Relaxed structures from a DFT study of the ligand transfer F* + Al(C2H5)3 → C2H5* + AlF(C2H5)2, which hands C2H5 to a top Ga atom (originally bonded to 3 F and 2 O) on fluorinated β-Ga2O3(010), with 11.6 F per nm²

They can include metastable forms and reference structures, such as a clean host or a free molecule. Learned potentials proposed many of the starting structures, and made any amorphous part.

A slab (AlC6F32Ga48H15O56), relaxed in r2SCAN+rVV10 with the first 48 atoms held:
158
Lattice="11.595 0 0 -2.9132 11.8541 0 0 0 27.5" pbc="T T F"
F 0.421 1.846 6.002
F 6.207 1.847 6.006
F 2.45 10.017 6.001
F 8.243 10.016 6
F 1.438 5.93 6.186
F 7.235 5.929 6.186
F 4.337 5.929 6.371
F 10.134 5.93 6.371
Ga 0.072 5.023 7.224
Ga 5.868 5.022 7.224
Ga 2.802 6.839 7.224
Ga 8.6 6.838 7.224
F 1.545 0.019 7.572
F 7.342 0.02 7.572
Ga 1.18 1.976 7.566
Ga 6.975 1.976 7.567
O 1.456 3.825 7.609
F 4.438 3.794 7.647
O 7.253 3.825 7.608
F 10.237 3.793 7.646
O 1.418 8.035 7.608
O 7.216 8.034 7.609
F -1.565 8.067 7.646
F 4.232 8.066 7.645
Ga 1.692 9.885 7.566
Ga 7.489 9.884 7.566
F 1.327 11.842 7.574
F 7.126 11.844 7.573
O 0.003 5.939 8.832
O 2.871 5.923 8.832
O 5.801 5.938 8.832
O 8.669 5.922 8.832
O 2.711 2.022 8.922
O 8.508 2.022 8.923
Ga 2.882 4.02 8.894
Ga 8.68 4.019 8.893
Ga -0.009 7.841 8.893
Ga 5.79 7.84 8.894
O 0.161 9.838 8.921
O 5.959 9.839 8.92
Ga 4.268 1.071 9.055
Ga 10.066 1.071 9.054
O 0.104 1.823 9.086
O 5.9 1.823 9.087
O 2.77 10.037 9.085
O 8.567 10.038 9.085
Ga -1.396 10.79 9.053
Ga 4.402 10.79 9.053
Ga 5.76 4.841 10.315
Ga -0.041 4.851 10.322
Ga 2.909 7.014 10.322
Ga 8.713 7.016 10.315
O 4.152 3.967 10.376
O 9.955 3.96 10.373
O -1.279 7.902 10.372
O 4.514 7.894 10.377
O 7.327 3.834 10.472
O 1.537 3.856 10.465
O 1.347 8.033 10.479
O 7.131 8.005 10.46
Ga 7.323 9.994 10.547
O 10.064 0.047 10.573
O 4.262 0.081 10.612
Ga 7.133 1.843 10.571
Ga 1.345 1.864 10.556
Ga 1.54 10.026 10.576
O -1.395 11.807 10.578
O 4.413 11.784 10.603
O 0.073 5.896 11.846
O 8.619 5.97 11.837
Ga 2.971 4.085 11.889
Ga 8.778 4.055 11.891
O 5.846 5.853 11.862
O 2.822 6.006 11.873
Ga -0.099 7.81 11.889
Ga 5.693 7.767 11.888
O 2.777 2.085 11.992
O 8.585 2.065 11.983
O 0.087 9.797 11.991
O 5.883 9.767 11.992
O 8.517 9.867 12.048
Ga 10.158 1.072 12.106
O 5.985 1.903 12.106
O 0.154 1.978 12.059
O 2.685 9.963 12.123
Ga -1.491 10.785 12.111
Ga 4.348 1.08 12.192
Ga 4.318 10.79 12.17
O 4.217 4.08 13.365
O 10.024 4.139 13.369
Ga 5.857 4.808 13.375
Ga 0.054 4.9 13.385
Ga 2.82 7.033 13.397
Ga 8.646 6.962 13.373
O -1.328 7.737 13.367
O 4.458 7.776 13.384
Ga 1.414 1.919 13.54
O 1.606 3.948 13.49
O 7.431 3.906 13.507
O 7.074 7.882 13.467
Ga 7.261 9.912 13.512
O 1.401 0.007 13.599
Ga 7.24 1.869 13.599
O 1.276 7.991 13.551
Ga 1.41 10.027 13.605
O 7.2 11.823 13.576
O 4.265 0.077 13.746
O 4.378 11.795 13.734
F 5.767 2.115 14.803
O 8.686 2.121 14.827
F -0.115 2.164 14.788
F 8.776 9.635 14.781
O 2.745 2.164 14.876
Ga 3.101 3.992 14.861
Ga 8.937 3.966 14.876
F 2.791 5.937 14.876
F 5.903 5.878 14.875
F 8.586 5.926 14.884
F 0.107 5.956 14.883
Ga 5.605 7.805 14.864
Ga -0.25 7.928 14.884
O 5.975 9.634 14.883
O -0.016 9.779 14.855
F 2.934 9.88 14.879
Ga 10.067 0.925 15.168
Ga -1.49 10.912 15.195
Ga 4.618 10.762 15.276
Ga 4.088 1.021 15.392
F 8.516 11.806 16.034
F 8.784 0.028 16.232
F 3.905 4.109 16.415
F 4.789 7.715 16.412
F -0.514 11.852 16.378
F 9.611 4.099 16.483
F -1.002 7.762 16.454
H 5.939 0.978 17.047
F 4.028 10.491 17.044
C 4.884 0.695 17.159
H 1.792 11.464 17.235
H 7.987 1.927 17.63
H 2.254 8.451 17.614
H 0.863 9.537 17.589
H 4.234 2.55 18.079
C 1.52 8.958 18.247
H 3.138 1.189 18.341
C 4.185 1.48 18.274
Al 3.387 11.193 18.544
C 7.691 2.005 18.678
H 6.766 2.585 18.711
H 0.892 8.191 18.703
H 8.458 2.604 19.173
C 7.526 0.628 19.336
H 4.642 1.302 19.255
C 2.207 9.847 19.298
H 8.5 0.119 19.358
H 1.457 10.318 19.944
H 2.806 9.222 19.973
H 7.253 0.753 20.391

A slab (AlC6F32Ga48H15O56), relaxed in r2SCAN+rVV10 with the first 48 atoms held:
158
Lattice="11.595 0 0 -2.9132 11.8541 0 0 0 27.5" pbc="T T F"
F 0.421 1.846 6.002
F 6.207 1.847 6.006
F 2.45 10.017 6.001
F 8.243 10.016 6
F 1.438 5.93 6.186
F 7.235 5.929 6.186
F 4.337 5.929 6.371
F 10.134 5.93 6.371
Ga 0.072 5.023 7.224
Ga 5.868 5.022 7.224
Ga 2.802 6.839 7.224
Ga 8.6 6.838 7.224
F 1.545 0.019 7.572
F 7.342 0.02 7.572
Ga 1.18 1.976 7.566
Ga 6.975 1.976 7.567
O 1.456 3.825 7.609
F 4.438 3.794 7.647
O 7.253 3.825 7.608
F 10.237 3.793 7.646
O 1.418 8.035 7.608
O 7.216 8.034 7.609
F -1.565 8.067 7.646
F 4.232 8.066 7.645
Ga 1.692 9.885 7.566
Ga 7.489 9.884 7.566
F 1.327 11.842 7.574
F 7.126 11.844 7.573
O 0.003 5.939 8.832
O 2.871 5.923 8.832
O 5.801 5.938 8.832
O 8.669 5.922 8.832
O 2.711 2.022 8.922
O 8.508 2.022 8.923
Ga 2.882 4.02 8.894
Ga 8.68 4.019 8.893
Ga -0.009 7.841 8.893
Ga 5.79 7.84 8.894
O 0.161 9.838 8.921
O 5.959 9.839 8.92
Ga 4.268 1.071 9.055
Ga 10.066 1.071 9.054
O 0.104 1.823 9.086
O 5.9 1.823 9.087
O 2.77 10.037 9.085
O 8.567 10.038 9.085
Ga -1.396 10.79 9.053
Ga 4.402 10.79 9.053
Ga 5.761 4.841 10.314
Ga -0.041 4.851 10.322
Ga 2.909 7.013 10.323
Ga 8.713 7.016 10.315
O 4.152 3.968 10.376
O 9.955 3.96 10.373
O -1.279 7.902 10.371
O 4.514 7.894 10.377
O 7.327 3.834 10.471
O 1.537 3.856 10.466
O 1.347 8.032 10.478
O 7.13 8.005 10.46
Ga 7.322 9.994 10.548
O 10.064 0.047 10.574
O 4.262 0.08 10.611
Ga 7.134 1.843 10.57
Ga 1.344 1.863 10.557
Ga 1.541 10.025 10.575
O -1.395 11.807 10.579
O 4.413 11.784 10.603
O 0.075 5.896 11.847
O 8.619 5.97 11.836
Ga 2.971 4.084 11.89
Ga 8.778 4.055 11.891
O 5.845 5.853 11.861
O 2.823 6.006 11.875
Ga -0.098 7.809 11.888
Ga 5.692 7.767 11.89
O 2.777 2.086 11.992
O 8.586 2.065 11.982
O 0.087 9.797 11.991
O 5.883 9.766 11.992
O 8.517 9.869 12.049
Ga 10.158 1.071 12.108
O 5.985 1.904 12.103
O 0.155 1.975 12.062
O 2.686 9.958 12.121
Ga -1.491 10.785 12.113
Ga 4.348 1.081 12.189
Ga 4.317 10.789 12.168
O 4.216 4.08 13.365
O 10.026 4.141 13.367
Ga 5.858 4.805 13.371
Ga 0.056 4.902 13.387
Ga 2.822 7.034 13.4
Ga 8.647 6.96 13.373
O -1.329 7.739 13.362
O 4.46 7.778 13.39
Ga 1.414 1.917 13.544
O 1.605 3.945 13.497
O 7.434 3.906 13.501
O 7.076 7.882 13.469
Ga 7.263 9.913 13.513
O 1.399 0.006 13.603
Ga 7.24 1.869 13.595
O 1.277 7.992 13.552
Ga 1.408 10.025 13.601
O 7.196 11.824 13.58
O 4.264 0.073 13.738
O 4.375 11.795 13.731
F 5.764 2.122 14.797
O 8.686 2.124 14.82
F -0.115 2.157 14.791
F 8.778 9.638 14.781
O 2.753 2.158 14.876
Ga 3.103 3.987 14.863
Ga 8.94 3.967 14.873
F 2.793 5.936 14.877
F 5.906 5.873 14.87
F 8.588 5.924 14.883
F 0.108 5.961 14.884
Ga 5.615 7.803 14.866
Ga -0.256 7.93 14.882
O 5.98 9.636 14.885
O -0.016 9.78 14.858
F 2.929 9.886 14.879
Ga 10.057 0.924 15.173
Ga -1.49 10.914 15.202
Ga 4.616 10.757 15.271
Ga 4.097 1.012 15.388
F 8.498 11.801 16.042
F 8.745 0.048 16.235
F 2.395 0 16.387
F 3.894 4.104 16.424
F 4.821 7.696 16.424
F -1.046 7.763 16.433
F 9.618 4.091 16.479
H 5.995 0.88 17
F 4.062 10.392 17.04
C 4.931 0.646 17.13
H 1.807 11.421 17.216
H 2.255 8.328 17.548
H 0.89 9.444 17.452
H 4.414 2.528 18.079
C 1.497 8.849 18.141
H 3.232 1.242 18.335
C 4.295 1.462 18.263
Al 3.39 11.041 18.541
H 0.829 8.095 18.56
H 7.74 1.274 18.727
H 6.456 11.176 18.696
H 4.746 1.244 19.237
C 2.143 9.723 19.23
C 7.58 0.398 19.365
C 6.014 11.549 19.622
H 1.368 10.211 19.832
H 2.691 9.088 19.937
H 9.653 0.373 20.076
H 7.182 0.79 20.307
H 5.905 10.696 20.297

A slab (AlC6F32Ga48H15O56), relaxed in r2SCAN+rVV10 with the first 48 atoms held:
158
Lattice="11.595 0 0 -2.9132 11.8541 0 0 0 27.5" pbc="T T F"
F 0.421 1.846 6.002
F 6.207 1.847 6.006
F 2.45 10.017 6.001
F 8.243 10.016 6
F 1.438 5.93 6.186
F 7.235 5.929 6.186
F 4.337 5.929 6.371
F 10.134 5.93 6.371
Ga 0.072 5.023 7.224
Ga 5.868 5.022 7.224
Ga 2.802 6.839 7.224
Ga 8.6 6.838 7.224
F 1.545 0.019 7.572
F 7.342 0.02 7.572
Ga 1.18 1.976 7.566
Ga 6.975 1.976 7.567
O 1.456 3.825 7.609
F 4.438 3.794 7.647
O 7.253 3.825 7.608
F 10.237 3.793 7.646
O 1.418 8.035 7.608
O 7.216 8.034 7.609
F -1.565 8.067 7.646
F 4.232 8.066 7.645
Ga 1.692 9.885 7.566
Ga 7.489 9.884 7.566
F 1.327 11.842 7.574
F 7.126 11.844 7.573
O 0.003 5.939 8.832
O 2.871 5.923 8.832
O 5.801 5.938 8.832
O 8.669 5.922 8.832
O 2.711 2.022 8.922
O 8.508 2.022 8.923
Ga 2.882 4.02 8.894
Ga 8.68 4.019 8.893
Ga -0.009 7.841 8.893
Ga 5.79 7.84 8.894
O 0.161 9.838 8.921
O 5.959 9.839 8.92
Ga 4.268 1.071 9.055
Ga 10.066 1.071 9.054
O 0.104 1.823 9.086
O 5.9 1.823 9.087
O 2.77 10.037 9.085
O 8.567 10.038 9.085
Ga -1.396 10.79 9.053
Ga 4.402 10.79 9.053
Ga 5.76 4.841 10.315
Ga -0.041 4.851 10.322
Ga 2.909 7.013 10.323
Ga 8.713 7.017 10.314
O 4.152 3.968 10.376
O 9.956 3.959 10.371
O -1.279 7.902 10.371
O 4.514 7.894 10.377
O 7.327 3.834 10.471
O 1.537 3.856 10.466
O 1.348 8.032 10.479
O 7.13 8.006 10.46
Ga 7.322 9.995 10.548
O 10.064 0.048 10.575
O 4.262 0.08 10.611
Ga 7.134 1.843 10.57
Ga 1.344 1.863 10.557
Ga 1.541 10.025 10.575
O -1.394 11.806 10.579
O 4.412 11.784 10.603
O 0.075 5.896 11.846
O 8.619 5.97 11.834
Ga 2.971 4.084 11.891
Ga 8.778 4.054 11.889
O 5.846 5.853 11.862
O 2.822 6.006 11.875
Ga -0.098 7.81 11.887
Ga 5.692 7.768 11.889
O 2.777 2.086 11.993
O 8.586 2.064 11.983
O 0.087 9.797 11.991
O 5.883 9.767 11.993
O 8.516 9.87 12.05
Ga 10.159 1.071 12.11
O 5.985 1.904 12.104
O 0.156 1.974 12.062
O 2.686 9.959 12.121
Ga -1.491 10.786 12.113
Ga 4.348 1.081 12.189
Ga 4.317 10.79 12.169
O 4.217 4.081 13.365
O 10.028 4.138 13.36
Ga 5.859 4.806 13.372
Ga 0.057 4.901 13.385
Ga 2.822 7.033 13.4
Ga 8.646 6.962 13.37
O -1.331 7.74 13.361
O 4.46 7.778 13.388
Ga 1.414 1.917 13.545
O 1.606 3.944 13.496
O 7.435 3.906 13.501
O 7.075 7.883 13.468
Ga 7.262 9.913 13.514
O 1.4 0.005 13.604
Ga 7.241 1.87 13.597
O 1.277 7.992 13.552
Ga 1.408 10.026 13.602
O 7.195 11.824 13.583
O 4.265 0.074 13.738
O 4.376 11.795 13.733
F 5.765 2.124 14.798
O 8.686 2.126 14.826
F -0.115 2.155 14.79
F 8.778 9.639 14.783
O 2.755 2.157 14.876
Ga 3.104 3.987 14.864
Ga 8.947 3.968 14.869
F 2.793 5.935 14.876
F 5.907 5.874 14.872
F 8.586 5.924 14.88
F 0.108 5.962 14.88
Ga 5.611 7.802 14.866
Ga -0.257 7.93 14.88
O 5.979 9.634 14.887
O -0.016 9.78 14.859
F 2.931 9.884 14.878
Ga 10.055 0.924 15.178
Ga -1.49 10.915 15.203
Ga 4.616 10.757 15.274
Ga 4.1 1.013 15.388
F 8.498 11.802 16.044
F 8.743 0.045 16.241
F 2.394 0.002 16.389
F 3.897 4.104 16.423
F 4.806 7.695 16.417
F -1.041 7.761 16.434
F 9.659 4.108 16.458
H 6.001 0.869 16.997
F 4.054 10.39 17.042
C 4.936 0.644 17.129
H 1.804 11.421 17.22
H 2.125 8.378 17.564
H 0.779 9.52 17.563
H 4.446 2.532 18.08
C 1.415 8.905 18.208
H 3.242 1.265 18.329
C 4.309 1.467 18.26
Al 3.397 11.039 18.548
H 0.758 8.156 18.654
H 7.641 1.335 18.861
H 4.752 1.237 19.236
C 2.141 9.748 19.268
H 5.645 11.778 19.289
C 7.57 0.389 19.409
H 2.712 9.089 19.936
H 1.415 10.247 19.921
C 7.3 0.655 20.897
H 6.347 1.164 21.053
H 8.074 1.283 21.343
H 4.35 11.582 21.473

A slab (C2F31Ga48H5O56), relaxed in r2SCAN+rVV10 with the first 48 atoms held:
142
Lattice="11.595 0 0 -2.9132 11.8541 0 0 0 27.5" pbc="T T F"
F 0.421 1.846 6.002
F 6.207 1.847 6.006
F 2.45 10.017 6.001
F 8.243 10.016 6
F 1.438 5.93 6.186
F 7.235 5.929 6.186
F 4.337 5.929 6.371
F 10.134 5.93 6.371
Ga 0.072 5.023 7.224
Ga 5.868 5.022 7.224
Ga 2.802 6.839 7.224
Ga 8.6 6.838 7.224
F 1.545 0.019 7.572
F 7.342 0.02 7.572
Ga 1.18 1.976 7.566
Ga 6.975 1.976 7.567
O 1.456 3.825 7.609
F 4.438 3.794 7.647
O 7.253 3.825 7.608
F 10.237 3.793 7.646
O 1.418 8.035 7.608
O 7.216 8.034 7.609
F -1.565 8.067 7.646
F 4.232 8.066 7.645
Ga 1.692 9.885 7.566
Ga 7.489 9.884 7.566
F 1.327 11.842 7.574
F 7.126 11.844 7.573
O 0.003 5.939 8.832
O 2.871 5.923 8.832
O 5.801 5.938 8.832
O 8.669 5.922 8.832
O 2.711 2.022 8.922
O 8.508 2.022 8.923
Ga 2.882 4.02 8.894
Ga 8.68 4.019 8.893
Ga -0.009 7.841 8.893
Ga 5.79 7.84 8.894
O 0.161 9.838 8.921
O 5.959 9.839 8.92
Ga 4.268 1.071 9.055
Ga 10.066 1.071 9.054
O 0.104 1.823 9.086
O 5.9 1.823 9.087
O 2.77 10.037 9.085
O 8.567 10.038 9.085
Ga -1.396 10.79 9.053
Ga 4.402 10.79 9.053
Ga -0.042 4.856 10.328
Ga 5.755 4.852 10.325
Ga 2.913 7.008 10.327
Ga 8.712 7.006 10.327
O 4.15 3.974 10.379
O 9.951 3.97 10.38
O -1.28 7.895 10.381
O 4.517 7.893 10.379
O 1.531 3.854 10.47
O 7.33 3.852 10.472
O 1.34 8.014 10.474
O 7.137 8.006 10.468
O 4.266 0.064 10.597
O 10.062 0.055 10.581
Ga 1.343 1.863 10.562
Ga 7.134 1.861 10.565
Ga 1.535 10.009 10.563
Ga 7.328 9.998 10.555
O -1.39 11.803 10.576
O 4.411 11.802 10.578
Ga 2.97 4.073 11.898
Ga 8.771 4.068 11.899
O 0.05 5.875 11.877
O 5.853 5.868 11.873
O 2.817 5.995 11.874
O 8.629 5.991 11.876
Ga -0.098 7.791 11.898
Ga 5.698 7.782 11.895
O 2.78 2.077 11.978
O 8.576 2.078 11.987
O 0.095 9.782 11.994
O 5.892 9.778 11.984
Ga 10.151 1.085 12.114
O 0.172 1.948 12.085
O 5.966 1.943 12.083
O 2.705 9.911 12.088
O 8.502 9.895 12.073
Ga -1.486 10.771 12.1
Ga 4.317 10.778 12.108
Ga 4.351 1.076 12.161
O 4.211 4.083 13.373
O 10.013 4.066 13.381
Ga 0.04 4.843 13.401
Ga 5.837 4.844 13.4
Ga 2.837 7.006 13.409
Ga 8.645 7.014 13.402
O -1.329 7.802 13.389
O 4.46 7.788 13.38
O 1.598 3.904 13.511
O 7.402 3.911 13.52
O 7.075 7.943 13.513
O 1.284 7.967 13.539
Ga 7.242 9.985 13.546
O 10.124 0.039 13.625
Ga 1.443 1.861 13.558
Ga 7.203 1.867 13.576
Ga 1.445 10.009 13.566
O -1.461 11.801 13.614
O 4.367 11.808 13.625
O 4.319 0.046 13.68
F 5.735 2.086 14.824
F 8.714 9.748 14.85
F -0.047 2.062 14.874
O 2.792 2.091 14.851
O 8.565 2.107 14.888
Ga 3.096 3.933 14.875
Ga 8.881 3.964 14.878
F 0.093 5.939 14.873
F 2.778 5.906 14.871
F 5.898 5.933 14.881
F 8.588 5.923 14.878
Ga -0.194 7.894 14.887
Ga 5.593 7.877 14.876
O 5.92 9.732 14.887
O 0.116 9.764 14.925
F 2.923 9.8 14.891
Ga 10.012 1.053 15.198
Ga -1.364 10.787 15.171
Ga 4.488 10.792 15.183
Ga 4.213 0.988 15.361
F 3.919 4.08 16.406
F 9.738 4.056 16.393
F -1.045 7.797 16.405
F 4.705 7.801 16.376
F 10.092 0.012 16.566
F -1.626 11.774 16.561
F 4.279 11.778 16.579
C 4.347 0.313 17.173
H 2.006 11.241 17.167
H 3.325 0.08 17.471
H 5.971 1.64 17.786
C 4.965 1.362 18.1
H 4.358 2.266 18.146
H 5.037 0.951 19.108
